Relaxed structures: P63/mmc Ti(0001) on P-3c1 Mg4Nb2O9(0001)

3 cells of Ti(0001) on 1 of Mg4Nb2O9(0001), with [01-10] along [11-20]; the film is strained by +1.2% and +1.2% in the plane and −0.7% along its normal. The learned potential PET-MAD placed the film on the substrate, for up to three pairs of terminations. DFT then relaxed up to 6 Å on each side of the interface, with the rest of the substrate held and the rest of the film rigid, and the same atoms of each slab alone.

The interface (Mg12Nb6O27Ti15), relaxed in r2SCAN+rVV10:
60
Lattice="5.1378 0 0 -2.5689 4.4495 0 0 0 43.2" pbc="T T F"
Mg -0.002 2.964 6.641
O 1.679 0.129 6.989
O 4.184 1.386 6.987
O 1.841 2.925 6.991
Nb 2.567 4.447 7.804
Mg 2.568 1.481 8.375
O 0.744 1.305 9.303
O -1.814 3.15 9.306
O 1.064 4.442 9.304
Mg -0.001 2.966 10.169
Nb 0 0 10.812
O -0.747 1.55 11.624
O 1.6 3.028 11.624
O -0.853 4.321 11.624
Mg 2.569 1.483 12.573
Mg 0 2.966 13.029
O 3.422 0.128 13.977
O 0.969 1.422 13.977
O 3.316 2.9 13.977
Nb 0 0 14.777
Mg 2.569 1.483 15.468
O 1.491 0 16.285
O -0.746 1.291 16.285
O 1.823 3.158 16.285
Mg 0 2.966 17.103
Nb 0 0 17.794
O 0.747 1.55 18.594
O -1.6 3.028 18.594
O 0.853 4.321 18.594
Mg 2.569 1.483 19.542
Mg 0 2.966 19.998
O 1.716 0.128 20.947
O 4.169 1.422 20.947
O 1.822 2.9 20.947
Nb 0 0 21.859
Mg 2.569 1.483 22.162
O 3.585 0.133 23.346
O 0.891 1.276 23.346
O 3.229 3.038 23.347
Mg 0 2.966 24.143
Mg 2.569 1.484 24.634
Nb 2.569 4.448 24.996
O -0.866 1.673 25.53
O 1.553 2.86 25.533
O -0.686 4.367 25.533
Ti -0.78 1.39 27.477
Ti 1.76 3.096 27.482
Ti -0.984 4.422 27.48
Ti 2.574 1.49 29.684
Ti -0.003 2.975 29.732
Ti 0.002 0.014 29.822
Ti 1.714 0.008 32.017
Ti -0.855 1.491 32.017
Ti 1.714 2.974 32.017
Ti 0.001 0.004 34.358
Ti 2.57 1.487 34.358
Ti 0.001 2.97 34.358
Ti 1.711 0.002 36.513
Ti 4.279 1.486 36.513
Ti 1.71 2.969 36.513

The strained slab of P63/mmc Ti(0001) alone (Ti15), relaxed in r2SCAN+rVV10:
15
Lattice="5.1378 0 0 -2.5689 4.4495 0 0 0 22.4" pbc="T T F"
Ti 1.709 0.012 6.73
Ti -0.86 1.497 6.737
Ti 1.709 2.979 6.737
Ti 0 0.01 8.867
Ti 2.564 1.491 8.868
Ti -0.004 2.98 8.869
Ti 1.708 0.007 11.201
Ti 4.277 1.49 11.201
Ti 1.708 2.973 11.201
Ti 5.132 0.002 13.542
Ti 2.563 1.486 13.542
Ti -0.006 2.969 13.542
Ti 1.704 0.001 15.697
Ti 4.273 1.484 15.697
Ti 1.704 2.967 15.697
